Relaxed structures: P-3m1 PtTe2(0001) on Pnma LaAsTe(100)

6 cells of PtTe2(0001) on 2 of LaAsTe(100), with [11-20] along [010]; the film is strained by +3.5% and −1.4% in the plane and −1.2% along its normal. The learned potential PET-MAD placed the film on the substrate, for up to three pairs of terminations. DFT then relaxed up to 6 Å on each side of the interface, with the rest of the substrate held and the rest of the film rigid, and the same atoms of each slab alone.

The interface (24 As, 24 La, 18 Pt and 60 Te atoms), relaxed in r2SCAN+rVV10:
126
Lattice="4.1834 0 0 0 20.7203 0 0 0 53.76" pbc="T T F"
La 1.04 6.822 7.328
La 1.04 17.182 7.328
Te 3.129 8.959 8.127
Te 3.129 19.319 8.127
As 3.128 4.862 8.427
As 3.128 15.223 8.427
Te 1.052 1.614 9.832
Te 1.052 11.975 9.832
As 1.041 5.607 9.854
As 1.041 15.967 9.854
La 1.034 8.918 10.826
La 1.034 19.278 10.826
La 3.142 3.507 11.239
La 3.142 13.867 11.239
Te 3.133 6.813 12.222
Te 3.133 17.174 12.222
As 3.122 0.432 12.327
As 3.122 10.793 12.327
Te 1.046 3.619 13.726
As 1.046 9.961 13.694
Te 1.046 13.979 13.726
As 1.046 20.321 13.694
La 1.046 6.795 14.761
La 1.046 17.155 14.761
La 3.138 1.615 15.182
La 3.138 11.975 15.182
As 3.138 4.78 16.248
Te 3.138 8.799 16.216
As 3.138 15.141 16.248
Te 3.138 19.159 16.216
As 1.046 5.58 17.644
As 1.046 15.94 17.644
Te 1.046 1.561 17.675
Te 1.046 11.921 17.675
La 1.046 8.745 18.71
La 1.046 19.106 18.71
La 3.138 3.565 19.131
La 3.138 13.925 19.131
As 3.138 0.4 20.197
Te 3.138 6.741 20.166
As 3.138 10.76 20.197
Te 3.138 17.102 20.166
Te 1.046 3.619 21.624
As 1.046 9.961 21.593
Te 1.046 13.979 21.624
As 1.046 20.321 21.593
La 1.046 6.795 22.659
La 1.046 17.155 22.659
La 3.138 1.615 23.08
La 3.138 11.975 23.08
As 3.138 4.78 24.146
Te 3.138 8.799 24.115
As 3.138 15.141 24.146
Te 3.138 19.159 24.115
Te 1.046 1.587 25.608
As 1.042 5.601 25.585
Te 1.047 11.903 25.567
As 1.042 15.946 25.557
La 1.046 19.029 26.52
La 1.046 8.748 26.677
La 3.139 13.953 26.968
La 3.138 3.628 27.087
Te 3.136 17.056 27.832
As 3.139 0.362 27.908
Te 3.138 6.727 27.948
As 3.142 10.851 28.19
As 1.045 20.212 29.289
Te 1.05 14.285 29.427
As 1.05 10.082 29.597
Te 1.048 3.547 29.657
La 3.139 1.393 30.679
La 3.144 12.377 30.769
Te 1.062 0.03 33.118
Te 1.062 13.676 33.142
Te 3.156 17.196 33.085
Te 1.066 6.839 33.188
Te 3.156 10.168 33.185
Te 3.158 3.415 33.281
Pt 3.155 12.542 34.54
Pt 1.064 16.08 34.466
Pt 3.155 19.503 34.492
Pt 1.066 2.282 34.608
Pt 3.158 5.749 34.585
Pt 1.065 9.131 34.588
Te 3.156 14.94 35.819
Te 1.065 18.372 35.802
Te 3.157 1.094 35.904
Te 1.066 4.618 35.935
Te 3.157 8.028 35.932
Te 1.064 11.461 35.899
Te 1.065 0.017 38.377
Te 3.156 3.471 38.377
Te 1.065 6.924 38.377
Te 3.156 10.378 38.377
Te 1.065 13.831 38.377
Te 3.156 17.284 38.377
Pt 1.064 2.34 39.719
Pt 3.155 5.793 39.719
Pt 1.064 9.246 39.719
Pt 3.155 12.7 39.719
Pt 1.064 16.153 39.719
Pt 3.155 19.607 39.719
Te 3.156 1.207 41.062
Te 1.065 4.66 41.062
Te 3.156 8.114 41.062
Te 1.065 11.567 41.062
Te 3.156 15.021 41.062
Te 1.065 18.474 41.062
Te 1.058 0.14 43.68
Te 3.15 3.593 43.68
Te 1.058 7.047 43.68
Te 3.15 10.5 43.68
Te 1.058 13.954 43.68
Te 3.15 17.407 43.68
Pt 1.059 2.472 45.02
Pt 3.151 5.925 45.02
Pt 1.059 9.379 45.02
Pt 3.151 12.832 45.02
Pt 1.059 16.285 45.02
Pt 3.151 19.739 45.02
Te 3.152 1.354 46.38
Te 1.06 4.807 46.38
Te 3.152 8.261 46.38
Te 1.06 11.714 46.38
Te 3.152 15.167 46.38
Te 1.06 18.621 46.38

The slab of Pnma LaAsTe(100) alone (24 As, 24 La and 24 Te atoms), relaxed in r2SCAN+rVV10:
72
Lattice="4.1834 0 0 0 20.7203 0 0 0 38.4" pbc="T T F"
La 1.04 6.822 7.602
La 1.04 17.182 7.602
Te 3.129 8.959 8.401
Te 3.129 19.319 8.401
As 3.128 4.862 8.7
As 3.128 15.223 8.7
Te 1.052 1.614 10.106
As 1.041 5.607 10.128
Te 1.052 11.975 10.106
As 1.041 15.967 10.128
La 1.034 8.918 11.1
La 1.034 19.278 11.1
La 3.142 3.507 11.513
La 3.142 13.867 11.513
Te 3.133 6.813 12.495
Te 3.133 17.174 12.495
As 3.122 0.432 12.601
As 3.122 10.793 12.601
Te 1.046 3.619 14
As 1.046 9.961 13.968
Te 1.046 13.979 14
As 1.046 20.321 13.968
La 1.046 6.795 15.034
La 1.046 17.155 15.034
La 3.138 1.615 15.456
La 3.138 11.975 15.456
As 3.138 4.78 16.522
Te 3.138 8.799 16.49
As 3.138 15.141 16.522
Te 3.138 19.159 16.49
Te 1.046 1.561 17.949
As 1.046 5.58 17.918
Te 1.046 11.921 17.949
As 1.046 15.94 17.918
La 1.046 8.745 18.984
La 1.046 19.106 18.984
La 3.138 3.565 19.405
La 3.138 13.925 19.405
Te 3.138 6.741 20.439
Te 3.138 17.102 20.439
As 3.138 0.4 20.471
As 3.138 10.76 20.471
Te 1.046 3.619 21.898
As 1.046 9.961 21.867
Te 1.046 13.979 21.898
As 1.046 20.321 21.867
La 1.046 6.795 22.933
La 1.046 17.155 22.933
La 3.138 1.615 23.354
La 3.138 11.975 23.354
As 3.138 4.78 24.42
Te 3.138 8.799 24.389
As 3.138 15.141 24.42
Te 3.138 19.159 24.389
As 1.044 5.604 25.83
As 1.044 15.964 25.83
Te 1.046 1.579 25.951
Te 1.046 11.938 25.951
La 1.045 8.633 26.854
La 1.046 18.994 26.854
La 3.136 3.732 27.296
La 3.136 14.092 27.296
As 3.136 0.421 28.188
As 3.136 10.781 28.188
Te 3.137 6.771 28.275
Te 3.137 17.131 28.275
As 1.045 9.995 29.672
As 1.045 20.355 29.672
Te 1.045 3.738 29.939
Te 1.045 14.098 29.939
La 3.137 1.622 30.791
La 3.137 11.982 30.791

The strained slab of P-3m1 PtTe2(0001) alone (18 Pt and 36 Te atoms), relaxed in r2SCAN+rVV10:
54
Lattice="4.1834 0 0 0 20.7203 0 0 0 26.88" pbc="T T F"
Te 3.169 3.409 6.823
Te 1.077 6.862 6.823
Te 3.169 10.316 6.823
Te 1.077 13.769 6.823
Te 3.169 17.222 6.823
Te 1.077 20.676 6.823
Pt 1.077 2.285 8.185
Pt 3.169 5.739 8.185
Pt 1.077 9.192 8.184
Pt 3.169 12.645 8.184
Pt 1.077 16.099 8.184
Pt 3.169 19.552 8.185
Te 3.169 1.161 9.513
Te 1.077 4.615 9.513
Te 3.169 8.068 9.513
Te 1.077 11.522 9.513
Te 3.169 14.975 9.513
Te 1.077 18.428 9.513
Te 1.082 0.087 12.1
Te 3.174 3.54 12.1
Te 1.082 6.994 12.1
Te 3.174 10.447 12.1
Te 1.082 13.9 12.1
Te 3.174 17.354 12.1
Pt 1.081 2.409 13.442
Pt 3.173 5.863 13.442
Pt 1.081 9.316 13.442
Pt 3.173 12.77 13.442
Pt 1.081 16.223 13.442
Pt 3.173 19.676 13.442
Te 3.174 1.277 14.786
Te 1.082 4.73 14.786
Te 3.174 8.184 14.786
Te 1.082 11.637 14.786
Te 3.174 15.09 14.786
Te 1.082 18.544 14.786
Te 1.075 0.21 17.403
Te 3.167 3.663 17.403
Te 1.075 7.116 17.403
Te 3.167 10.57 17.403
Te 1.075 14.023 17.403
Te 3.167 17.477 17.403
Pt 1.076 2.541 18.744
Pt 3.168 5.995 18.744
Pt 1.076 9.448 18.744
Pt 3.168 12.902 18.744
Pt 1.076 16.355 18.744
Pt 3.168 19.808 18.744
Te 3.169 1.423 20.104
Te 1.077 4.877 20.104
Te 3.169 8.33 20.104
Te 1.077 11.784 20.104
Te 3.169 15.237 20.104
Te 1.077 18.69 20.104
